Relaxed structures: P42/mnm MoO2(100) on R-3m Sr3V2O8(0001)

2 cells of MoO2(100) on 1 of Sr3V2O8(0001), with [01-1] along [1-210]; the film is strained by +3.1% and −1.6% in the plane and −0.8% along its normal. The learned potential PET-MAD placed the film on the substrate, for up to three pairs of terminations. DFT then relaxed up to 6 Å on each side of the interface, with the rest of the substrate held and the rest of the film rigid, and the same atoms of each slab alone.

The interface (10 Mo, 44 O, 9 Sr and 6 V atoms), relaxed in r2SCAN+rVV10:
69
Lattice="5.5787 0 0 -2.7894 4.8313 0 0 0 46.08" pbc="T T F"
Sr 5.482 0.011 6.601
O 2.416 0.122 6.842
O 4.235 2.178 7.03
O 1.511 2.726 7.23
V 2.739 1.606 7.613
O -2.598 4.674 8.88
Sr -0.165 3.414 9.018
O 2.885 1.289 9.286
V 5.573 0.002 10.559
O -0.07 1.635 11.054
O 1.397 3.991 11.091
O -1.423 4.078 11.226
Sr 2.789 1.61 11.698
Sr 0 3.221 13.118
O 1.395 0.806 13.716
O 4.183 0.806 13.716
O 2.789 3.22 13.716
V 0 0 14.301
O 0 3.221 15.528
Sr 2.789 1.61 15.764
O 0 0 16
V 0 3.221 17.227
O 2.789 0.001 17.812
O 1.395 2.415 17.812
O 4.183 2.415 17.812
Sr 0 0 18.41
Sr 2.789 1.61 19.83
O 1.321 4.067 20.299
O 0.083 1.6 20.444
O -1.463 3.952 20.46
V -0.003 3.225 20.967
O 3.154 1.58 22.251
Sr 2.528 4.782 22.51
O 0.227 3.349 22.643
V 2.759 1.586 23.925
O 1.175 1.056 24.246
O 2.956 3.167 24.523
O 3.882 0.584 24.723
Sr -0.087 3.183 24.963
O 0.213 1.96 27.267
O -1.163 4.261 27.25
Mo 0.537 0.472 28.491
Mo -0.77 2.95 28.608
O 4.359 1.126 29.224
O 3.005 3.466 29.232
O 1.627 1.105 29.815
O 0.382 3.617 29.909
Mo 3.272 0.633 30.916
Mo 2.034 2.773 30.911
O 2.155 4.637 31.823
O 3.643 2.279 31.936
O 0.827 2.23 32.305
O -0.593 4.696 32.309
Mo 0.593 0.518 33.341
Mo -0.802 2.933 33.341
O 4.59 1.215 34.422
O 3.195 3.631 34.422
O 1.791 1.21 34.743
O 0.396 3.626 34.743
Mo 3.398 0.527 35.746
Mo 2.003 2.943 35.746
O 3.583 2.243 36.897
O 2.188 4.659 36.897
O 0.853 2.276 37.279
O -0.542 4.691 37.279
Mo 0.577 0.505 38.16
Mo -0.817 2.921 38.16
O -0.26 1.635 39.462
O -1.654 4.05 39.462

The strained slab of P42/mnm MoO2(100) alone (10 Mo and 20 O atoms), relaxed in r2SCAN+rVV10:
30
Lattice="5.5787 0 0 -2.7894 4.8313 0 0 0 25.6" pbc="T T F"
O 0.118 1.93 6.764
O -1.307 4.391 6.765
Mo -0.953 2.954 8.018
Mo 0.54 0.595 8.085
O 4.323 1.107 8.742
O 2.873 3.612 8.737
O 0.144 3.585 9.337
O 1.695 1.261 9.402
Mo 3.348 0.424 10.415
Mo 1.796 3.111 10.417
O 3.47 2.286 11.333
O 2.168 4.757 11.44
O 0.719 2.342 11.81
O -0.649 4.706 11.809
Mo 0.51 0.579 12.847
Mo -0.884 2.994 12.847
O 4.507 1.276 13.928
O 3.113 3.692 13.928
O 1.709 1.271 14.249
O 0.314 3.687 14.249
Mo 3.316 0.588 15.252
Mo 1.921 3.004 15.252
O 3.5 2.304 16.403
O 2.106 4.72 16.403
O 0.77 2.337 16.785
O -0.624 4.752 16.785
Mo 0.495 0.566 17.666
Mo -0.9 2.982 17.666
O -0.342 1.696 18.968
O -1.737 4.111 18.968
